Relaxed structures from a DFT study of Zn on Mo's site at the top of the slip by 1/2[1-11] on (110) in Mo (Im-3m)

They can include metastable forms and reference structures, such as a clean host or a free molecule. Learned potentials proposed many of the starting structures, and made any amorphous part.

A guest at one site (Mo119Zn), relaxed in r2SCAN with the slip held:
120
Lattice="7.2765 -5.1453 0 1.8191 10.2905 0 0.4548 -1.2863 22.4573" pbc="T T T"
Mo 5.457 -3.859 1.027
Mo 1.818 -1.286 1.027
Mo 4.548 -1.287 1.028
Mo 7.277 -1.287 1.026
Mo 0.91 1.286 1.029
Mo 3.638 1.286 1.028
Mo 6.366 1.286 1.03
Mo 2.729 3.86 1.026
Mo 5.458 3.859 1.025
Mo 8.187 3.859 1.027
Mo 1.819 6.432 1.024
Mo 4.548 6.431 1.033
Mo 7.279 -5.145 3.257
Mo 3.639 -2.571 3.256
Mo 6.364 -2.571 3.26
Mo 2.732 -0.002 3.26
Mo 5.458 -0.001 3.256
Mo 8.188 -0.002 3.259
Mo 1.817 2.573 3.258
Mo 4.544 2.573 3.26
Mo 7.276 2.572 3.254
Mo 3.639 5.147 3.255
Mo 6.37 5.144 3.26
Mo 2.726 7.72 3.26
Mo 5.455 -3.856 5.485
Mo 1.826 -1.291 5.488
Mo 4.548 -1.286 5.512
Mo 7.27 -1.283 5.487
Mo 0.91 1.286 5.477
Mo 3.64 1.283 5.485
Mo 6.367 1.289 5.486
Mo 2.728 3.859 5.489
Mo 5.457 3.858 5.491
Mo 8.186 3.859 5.488
Mo 1.819 6.432 5.489
Mo 4.548 6.43 5.486
Mo 7.266 -5.165 7.689
Mo 3.648 -2.579 7.713
Mo 6.4 -2.597 7.737
Mo 2.698 0.025 7.737
Mo 5.449 0.006 7.712
Mo 8.177 0.006 7.711
Mo 1.829 2.592 7.689
Mo 4.554 2.569 7.712
Mo 7.275 2.566 7.712
Mo 6.36 5.15 7.711
Mo 3.64 5.153 7.711
Mo 2.737 7.711 7.711
Mo 1.84 -1.327 9.927
Mo 4.55 -1.284 9.903
Mo 7.254 -1.249 9.928
Zn 0.912 1.287 9.877
Mo 6.398 1.303 9.939
Mo 2.69 3.821 9.922
Mo 5.456 3.861 9.924
Mo 8.222 3.898 9.923
Mo 1.819 6.43 9.947
Mo 4.516 6.416 9.94
Mo 5.45 -3.855 9.966
Mo 3.647 1.279 9.963
Mo 6.83 -3.828 12.275
Mo 3.179 -1.26 12.34
Mo 5.915 -1.31 12.343
Mo 2.263 1.261 12.273
Mo 4.095 3.854 12.345
Mo 6.824 3.858 12.348
Mo 5.002 1.298 12.366
Mo 7.718 1.267 12.37
Mo 1.382 3.897 12.374
Mo 5.914 6.418 12.365
Mo 3.196 6.45 12.369
Mo 2.255 8.968 12.373
Mo 5.012 -2.578 14.557
Mo 7.733 -2.582 14.552
Mo 1.362 0.008 14.553
Mo 4.083 0.006 14.554
Mo 6.819 0 14.583
Mo 3.179 2.577 14.568
Mo 5.911 2.576 14.574
Mo 8.639 2.572 14.577
Mo 2.278 5.145 14.576
Mo 5.004 5.142 14.575
Mo 7.735 5.141 14.567
Mo 4.097 7.719 14.58
Mo 6.824 -3.857 16.787
Mo 3.186 -1.284 16.788
Mo 5.908 -1.289 16.786
Mo 2.272 1.285 16.786
Mo 5 1.288 16.795
Mo 7.73 1.284 16.796
Mo 1.366 3.857 16.792
Mo 4.093 3.858 16.795
Mo 6.824 3.86 16.796
Mo 3.184 6.434 16.796
Mo 5.914 6.43 16.794
Mo 2.274 9.007 16.792
Mo 5.004 -2.572 19.024
Mo 7.73 -2.573 19.021
Mo 1.365 0.001 19.023
Mo 4.091 -0.001 19.022
Mo 6.823 -0.002 19.022
Mo 3.183 2.574 19.026
Mo 5.911 2.572 19.024
Mo 8.64 2.572 19.027
Mo 2.274 5.145 19.026
Mo 5.005 5.147 19.026
Mo 7.732 5.146 19.023
Mo 4.091 7.719 19.022
Mo 6.822 -3.859 21.254
Mo 3.184 -1.286 21.254
Mo 5.912 -1.286 21.252
Mo 2.274 1.286 21.253
Mo 5.004 1.286 21.253
Mo 7.73 1.287 21.253
Mo 1.364 3.859 21.254
Mo 4.092 3.858 21.254
Mo 6.82 3.859 21.257
Mo 3.186 6.431 21.256
Mo 5.911 6.432 21.252
Mo 2.273 9.005 21.252

A guest at one site (Mo119Zn), relaxed in r2SCAN with the slip held:
120
Lattice="7.2765 -5.1453 0 1.8191 10.2905 0 0.4548 -1.2863 22.4573" pbc="T T T"
Mo 5.455 -3.858 1.031
Mo 1.822 -1.288 1.03
Mo 4.547 -1.289 1.027
Mo 7.279 -1.289 1.029
Mo 0.909 1.286 1.031
Mo 3.635 1.288 1.03
Mo 6.365 1.285 1.026
Mo 2.73 3.861 1.025
Mo 5.461 3.857 1.029
Mo 8.186 3.86 1.03
Mo 1.817 6.435 1.03
Mo 4.548 6.433 1.027
Mo 7.277 -5.146 3.252
Mo 3.638 -2.572 3.278
Mo 6.363 -2.571 3.253
Mo 2.73 -0.003 3.253
Mo 5.46 0.001 3.255
Mo 8.185 0 3.26
Mo 1.819 2.572 3.26
Mo 4.547 2.573 3.26
Mo 7.276 2.574 3.259
Mo 3.638 5.144 3.255
Mo 6.366 5.148 3.254
Mo 2.732 7.716 3.253
Mo 5.481 -3.877 5.517
Mo 1.796 -1.269 5.518
Mo 4.545 -1.287 5.479
Mo 7.271 -1.279 5.483
Mo 0.919 1.301 5.46
Mo 3.647 1.282 5.483
Mo 6.363 1.28 5.486
Mo 8.178 3.844 5.462
Mo 2.733 3.865 5.486
Mo 5.448 3.863 5.484
Mo 1.825 6.424 5.483
Mo 4.549 6.433 5.48
Zn 7.278 -5.145 7.706
Mo 3.638 -2.574 7.7
Mo 6.349 -2.539 7.705
Mo 2.757 0.002 7.71
Mo 5.464 0.008 7.708
Mo 8.186 0 7.708
Mo 1.798 2.55 7.698
Mo 4.548 2.573 7.705
Mo 7.298 2.596 7.697
Mo 3.631 5.136 7.709
Mo 6.34 5.144 7.709
Mo 2.745 7.685 7.705
Mo 5.49 -3.897 9.86
Mo 1.785 -1.252 9.861
Mo 4.53 -1.292 9.944
Mo 7.271 -1.277 9.924
Mo 3.647 1.282 9.921
Mo 6.358 1.284 9.924
Mo 2.74 3.863 9.927
Mo 5.447 3.859 9.926
Mo 1.823 6.423 9.924
Mo 4.565 6.436 9.945
Mo 0.9 1.334 9.956
Mo 8.198 3.818 9.957
Mo 6.82 -3.861 12.343
Mo 3.17 -1.298 12.33
Mo 7.734 1.292 12.345
Mo 1.361 3.851 12.346
Mo 5.928 6.447 12.332
Mo 2.272 9.005 12.348
Mo 5.918 -1.274 12.361
Mo 2.276 1.287 12.358
Mo 4.999 1.28 12.354
Mo 4.097 3.866 12.359
Mo 6.82 3.857 12.359
Mo 3.178 6.421 12.359
Mo 5 -2.573 14.566
Mo 7.732 -2.574 14.574
Mo 1.367 -0.003 14.567
Mo 4.093 0.001 14.574
Mo 6.825 0.001 14.574
Mo 3.182 2.571 14.574
Mo 5.914 2.573 14.575
Mo 8.643 2.575 14.574
Mo 2.27 5.145 14.575
Mo 5.001 5.145 14.573
Mo 7.729 5.15 14.571
Mo 4.095 7.716 14.568
Mo 6.821 -3.86 16.793
Mo 3.183 -1.287 16.793
Mo 5.913 -1.286 16.796
Mo 2.275 1.287 16.797
Mo 5.002 1.286 16.795
Mo 7.731 1.287 16.799
Mo 1.365 3.857 16.797
Mo 4.095 3.859 16.797
Mo 6.82 3.859 16.794
Mo 3.183 6.431 16.795
Mo 5.912 6.434 16.796
Mo 2.275 9.005 16.795
Mo 5.002 -2.573 19.025
Mo 7.731 -2.571 19.028
Mo 1.364 -0.002 19.026
Mo 4.095 0 19.027
Mo 6.822 0 19.025
Mo 3.183 2.571 19.026
Mo 5.911 2.574 19.03
Mo 8.639 2.572 19.026
Mo 2.275 5.144 19.029
Mo 5.002 5.145 19.025
Mo 7.732 5.147 19.026
Mo 4.093 7.719 19.027
Mo 6.822 -3.86 21.256
Mo 3.183 -1.287 21.256
Mo 5.912 -1.286 21.259
Mo 2.275 1.287 21.254
Mo 5.003 1.285 21.252
Mo 7.732 1.286 21.255
Mo 1.363 3.859 21.251
Mo 4.093 3.86 21.26
Mo 6.821 3.859 21.256
Mo 3.182 6.432 21.255
Mo 5.913 6.432 21.256
Mo 2.274 9.006 21.257

A guest at one site (Mo119Zn), relaxed in r2SCAN with the slip held:
120
Lattice="7.2765 -5.1453 0 1.8191 10.2905 0 0.4548 -1.2863 22.4573" pbc="T T T"
Mo 5.454 -3.857 1.025
Mo 1.823 -1.287 1.025
Mo 7.271 -1.286 1.025
Mo 0.911 1.286 1.023
Mo 3.641 1.284 1.025
Mo 6.369 1.288 1.027
Mo 2.728 3.857 1.032
Mo 5.457 3.859 1.031
Mo 8.187 3.861 1.032
Mo 1.819 6.432 1.032
Mo 4.547 6.43 1.028
Mo 4.547 -1.286 1.051
Mo 7.264 -5.162 3.228
Mo 3.639 -2.571 3.249
Mo 5.457 -0.002 3.248
Mo 1.83 2.589 3.229
Mo 6.397 -2.592 3.286
Mo 2.7 0.019 3.287
Mo 8.182 0.006 3.257
Mo 4.556 2.569 3.256
Mo 7.269 2.566 3.258
Mo 6.359 5.148 3.256
Mo 3.644 5.153 3.258
Mo 2.734 7.712 3.256
Mo 5.425 -3.855 5.483
Mo 1.833 -1.315 5.482
Mo 4.549 -1.286 5.482
Mo 7.262 -1.258 5.484
Zn 0.91 1.286 5.476
Mo 3.669 1.283 5.482
Mo 6.375 1.296 5.481
Mo 2.709 3.832 5.481
Mo 5.457 3.859 5.485
Mo 8.206 3.886 5.482
Mo 1.819 6.431 5.481
Mo 4.54 6.423 5.481
Mo 7.269 -5.154 7.732
Mo 3.639 -2.572 7.711
Mo 6.397 -2.598 7.667
Mo 2.699 0.024 7.667
Mo 5.455 0 7.711
Mo 8.18 0.005 7.701
Mo 1.827 2.582 7.732
Mo 4.558 2.569 7.701
Mo 7.274 2.567 7.7
Mo 3.64 5.151 7.701
Mo 6.356 5.15 7.701
Mo 2.735 7.712 7.702
Mo 5.456 -3.858 9.938
Mo 1.827 -1.282 9.926
Mo 4.549 -1.288 9.881
Mo 7.267 -1.29 9.927
Mo 0.91 1.283 9.938
Mo 3.641 1.283 9.939
Mo 6.368 1.283 9.927
Mo 2.732 3.859 9.909
Mo 5.456 3.86 9.912
Mo 8.182 3.863 9.908
Mo 1.818 6.433 9.919
Mo 4.548 6.434 9.927
Mo 3.19 -1.281 12.347
Mo 5.903 -1.291 12.346
Mo 1.363 3.86 12.346
Mo 4.092 3.852 12.342
Mo 6.827 3.863 12.342
Mo 2.277 9.003 12.346
Mo 6.82 -3.857 12.363
Mo 2.275 1.289 12.36
Mo 5.005 1.293 12.364
Mo 7.731 1.281 12.354
Mo 3.183 6.435 12.354
Mo 5.908 6.425 12.364
Mo 5.002 -2.57 14.576
Mo 7.73 -2.573 14.573
Mo 1.366 0 14.575
Mo 4.093 -0.002 14.574
Mo 6.823 -0.003 14.575
Mo 3.183 2.575 14.578
Mo 5.913 2.573 14.571
Mo 8.638 2.574 14.574
Mo 2.276 5.144 14.572
Mo 5.003 5.145 14.574
Mo 7.733 5.144 14.573
Mo 4.091 7.72 14.572
Mo 6.821 -3.859 16.797
Mo 3.183 -1.286 16.798
Mo 5.912 -1.286 16.796
Mo 2.274 1.286 16.798
Mo 5.005 1.286 16.798
Mo 7.733 1.287 16.793
Mo 1.364 3.86 16.8
Mo 4.093 3.857 16.794
Mo 6.82 3.86 16.8
Mo 3.184 6.431 16.798
Mo 5.911 6.431 16.795
Mo 2.274 9.004 16.796
Mo 5.003 -2.572 19.03
Mo 7.732 -2.572 19.029
Mo 1.364 0 19.03
Mo 4.093 -0.001 19.029
Mo 6.822 0 19.033
Mo 3.185 2.572 19.027
Mo 5.912 2.573 19.023
Mo 8.641 2.573 19.028
Mo 2.274 5.146 19.023
Mo 5.002 5.146 19.033
Mo 7.731 5.145 19.028
Mo 4.092 7.718 19.028
Mo 6.821 -3.858 21.26
Mo 3.186 -1.287 21.258
Mo 5.911 -1.289 21.255
Mo 2.273 1.286 21.259
Mo 4.999 1.288 21.259
Mo 7.73 1.284 21.252
Mo 1.367 3.857 21.258
Mo 4.094 3.861 21.253
Mo 6.826 3.858 21.258
Mo 3.182 6.434 21.259
Mo 5.912 6.434 21.255
Mo 2.273 9.004 21.259

A guest at one site (Mo119Zn), relaxed in r2SCAN with the slip held:
120
Lattice="7.2765 -5.1453 0 1.8191 10.2905 0 0.4548 -1.2863 22.4573" pbc="T T T"
Mo 4.547 -1.288 1.021
Mo 7.272 -1.281 1.029
Mo 0.921 1.301 1
Mo 3.646 1.284 1.028
Mo 6.361 1.28 1.028
Mo 8.176 3.845 1.001
Mo 2.734 3.866 1.028
Mo 5.45 3.861 1.027
Mo 1.824 6.425 1.028
Mo 4.549 6.434 1.021
Mo 5.485 -3.879 1.059
Mo 1.791 -1.267 1.061
Zn 7.275 -5.145 3.256
Mo 3.638 -2.573 3.253
Mo 6.354 -2.546 3.254
Mo 2.761 -0.004 3.251
Mo 5.465 0.01 3.254
Mo 8.186 0 3.252
Mo 1.799 2.543 3.253
Mo 4.548 2.573 3.254
Mo 7.297 2.602 3.253
Mo 3.631 5.134 3.254
Mo 6.335 5.15 3.25
Mo 2.743 7.692 3.253
Mo 5.485 -3.878 5.447
Mo 1.792 -1.267 5.448
Mo 4.548 -1.289 5.486
Mo 7.271 -1.281 5.48
Mo 0.922 1.302 5.507
Mo 3.646 1.284 5.48
Mo 6.362 1.28 5.479
Mo 8.174 3.844 5.506
Mo 2.734 3.866 5.48
Mo 5.45 3.861 5.48
Mo 1.824 6.426 5.479
Mo 4.548 6.434 5.487
Mo 7.277 -5.145 7.705
Mo 3.639 -2.573 7.678
Mo 6.364 -2.571 7.707
Mo 2.733 -0.005 7.707
Mo 5.457 0 7.701
Mo 8.185 0.001 7.7
Mo 1.819 2.572 7.697
Mo 4.548 2.573 7.701
Mo 7.277 2.572 7.697
Mo 3.638 5.145 7.701
Mo 6.363 5.15 7.706
Mo 2.732 7.716 7.706
Mo 5.454 -3.857 9.917
Mo 1.821 -1.29 9.916
Mo 4.548 -1.29 9.929
Mo 7.281 -1.288 9.918
Mo 0.908 1.288 9.919
Mo 3.633 1.29 9.92
Mo 6.365 1.287 9.932
Mo 2.73 3.862 9.93
Mo 5.462 3.855 9.918
Mo 8.188 3.856 9.917
Mo 1.816 6.435 9.92
Mo 4.548 6.434 9.927
Mo 6.824 -3.859 12.35
Mo 3.18 -1.288 12.352
Mo 5.914 -1.283 12.351
Mo 2.277 1.285 12.356
Mo 5.004 1.278 12.354
Mo 7.732 1.287 12.362
Mo 1.365 3.854 12.356
Mo 4.093 3.864 12.357
Mo 6.818 3.861 12.35
Mo 3.181 6.43 12.351
Mo 5.913 6.436 12.353
Mo 2.272 9.007 12.351
Mo 5.003 -2.573 14.573
Mo 7.731 -2.571 14.578
Mo 1.364 -0.001 14.574
Mo 4.095 -0.001 14.577
Mo 6.823 0 14.573
Mo 3.184 2.571 14.573
Mo 5.911 2.575 14.58
Mo 8.639 2.573 14.573
Mo 2.275 5.145 14.579
Mo 5.003 5.145 14.573
Mo 7.731 5.147 14.575
Mo 4.092 7.718 14.576
Mo 6.821 -3.86 16.798
Mo 3.183 -1.287 16.798
Mo 5.913 -1.286 16.803
Mo 2.274 1.287 16.797
Mo 5.003 1.284 16.793
Mo 7.732 1.287 16.798
Mo 1.365 3.857 16.793
Mo 4.093 3.86 16.804
Mo 6.821 3.858 16.797
Mo 3.182 6.432 16.797
Mo 5.913 6.433 16.8
Mo 2.274 9.005 16.799
Mo 5.001 -2.575 19.027
Mo 7.734 -2.574 19.031
Mo 1.364 -0.001 19.032
Mo 4.09 0.001 19.031
Mo 6.82 -0.002 19.026
Mo 3.184 2.574 19.025
Mo 5.915 2.572 19.032
Mo 8.641 2.573 19.031
Mo 2.272 5.149 19.032
Mo 5.003 5.147 19.027
Mo 7.73 5.146 19.031
Mo 4.096 7.717 19.031
Mo 6.817 -3.858 21.254
Mo 3.187 -1.289 21.253
Mo 5.914 -1.285 21.258
Mo 2.273 1.285 21.26
Mo 5.002 1.287 21.26
Mo 7.733 1.287 21.26
Mo 1.364 3.859 21.26
Mo 4.092 3.858 21.257
Mo 6.819 3.862 21.253
Mo 3.187 6.43 21.253
Mo 5.912 6.432 21.279
Mo 2.274 9.004 21.251

A guest at one site (Mo119Zn), relaxed in r2SCAN with the slip held:
120
Lattice="7.2765 -5.1453 0 1.8191 10.2905 0 0.4548 -1.2863 22.4573" pbc="T T T"
Mo 5.425 -3.856 1.025
Mo 1.833 -1.313 1.025
Mo 4.548 -1.286 1.026
Mo 7.262 -1.259 1.027
Zn 0.911 1.288 1.022
Mo 3.67 1.283 1.024
Mo 6.373 1.296 1.025
Mo 2.709 3.831 1.025
Mo 5.456 3.858 1.026
Mo 8.207 3.886 1.025
Mo 1.819 6.431 1.024
Mo 4.542 6.422 1.025
Mo 6.396 -2.591 3.219
Mo 2.699 0.018 3.219
Mo 8.181 0.007 3.25
Mo 7.272 2.565 3.25
Mo 3.644 5.153 3.249
Mo 2.734 7.711 3.249
Mo 7.264 -5.16 3.277
Mo 3.639 -2.57 3.257
Mo 5.457 -0.002 3.257
Mo 1.831 2.588 3.275
Mo 4.556 2.57 3.251
Mo 6.359 5.148 3.251
Mo 5.455 -3.855 5.483
Mo 1.822 -1.287 5.483
Mo 4.547 -1.287 5.459
Mo 7.274 -1.285 5.484
Mo 0.909 1.286 5.485
Mo 3.641 1.283 5.483
Mo 6.368 1.288 5.481
Mo 2.727 3.857 5.476
Mo 5.458 3.859 5.477
Mo 8.188 3.86 5.475
Mo 1.819 6.432 5.477
Mo 4.547 6.429 5.48
Mo 7.277 -5.145 7.7
Mo 3.638 -2.569 7.704
Mo 6.365 -2.572 7.701
Mo 2.73 -0.001 7.699
Mo 5.457 -0.001 7.705
Mo 8.188 -0.004 7.699
Mo 1.82 2.573 7.702
Mo 4.543 2.575 7.698
Mo 7.275 2.572 7.707
Mo 3.64 5.147 7.708
Mo 6.372 5.143 7.699
Mo 2.726 7.719 7.699
Mo 5.457 -3.857 9.921
Mo 1.819 -1.286 9.923
Mo 4.547 -1.287 9.92
Mo 7.278 -1.282 9.924
Mo 0.907 1.284 9.923
Mo 3.639 1.288 9.924
Mo 6.366 1.289 9.914
Mo 2.729 3.855 9.927
Mo 5.46 3.861 9.932
Mo 8.185 3.856 9.928
Mo 1.819 6.434 9.932
Mo 4.549 6.427 9.916
Mo 5.91 6.428 12.349
Mo 6.822 -3.858 12.355
Mo 3.184 -1.287 12.354
Mo 5.913 -1.287 12.352
Mo 2.274 1.288 12.355
Mo 5.006 1.286 12.353
Mo 7.734 1.283 12.352
Mo 1.363 3.86 12.36
Mo 4.091 3.859 12.355
Mo 6.822 3.859 12.363
Mo 3.182 6.432 12.361
Mo 2.273 9.007 12.355
Mo 5.002 -2.573 14.579
Mo 7.731 -2.573 14.577
Mo 1.364 0 14.577
Mo 4.093 0 14.575
Mo 6.82 0.001 14.582
Mo 3.183 2.572 14.576
Mo 5.913 2.572 14.571
Mo 8.641 2.572 14.579
Mo 2.275 5.146 14.571
Mo 5.003 5.145 14.583
Mo 7.731 5.145 14.576
Mo 4.094 7.718 14.575
Mo 6.82 -3.859 16.802
Mo 3.186 -1.287 16.802
Mo 5.911 -1.288 16.797
Mo 2.273 1.286 16.801
Mo 5 1.288 16.802
Mo 7.731 1.284 16.795
Mo 1.365 3.856 16.802
Mo 4.094 3.861 16.796
Mo 6.825 3.858 16.802
Mo 3.182 6.434 16.803
Mo 5.913 6.434 16.797
Mo 2.275 9.005 16.801
Mo 7.727 -2.57 19.026
Mo 1.365 0 19.025
Mo 4.095 -0.004 19.025
Mo 6.824 0.003 19.03
Mo 3.18 2.571 19.032
Mo 5.912 2.572 19.032
Mo 8.644 2.575 19.033
Mo 2.274 5.145 19.033
Mo 5.001 5.143 19.03
Mo 7.729 5.149 19.026
Mo 4.096 7.716 19.027
Mo 5.003 -2.573 19.051
Mo 5.911 -1.288 21.249
Mo 2.285 1.302 21.229
Mo 5.913 6.434 21.25
Mo 2.261 8.987 21.229
Mo 6.851 -3.878 21.288
Mo 3.156 -1.267 21.287
Mo 5.01 1.284 21.256
Mo 7.724 1.278 21.258
Mo 1.36 3.865 21.258
Mo 4.099 3.867 21.257
Mo 6.815 3.861 21.256
Mo 3.189 6.426 21.256
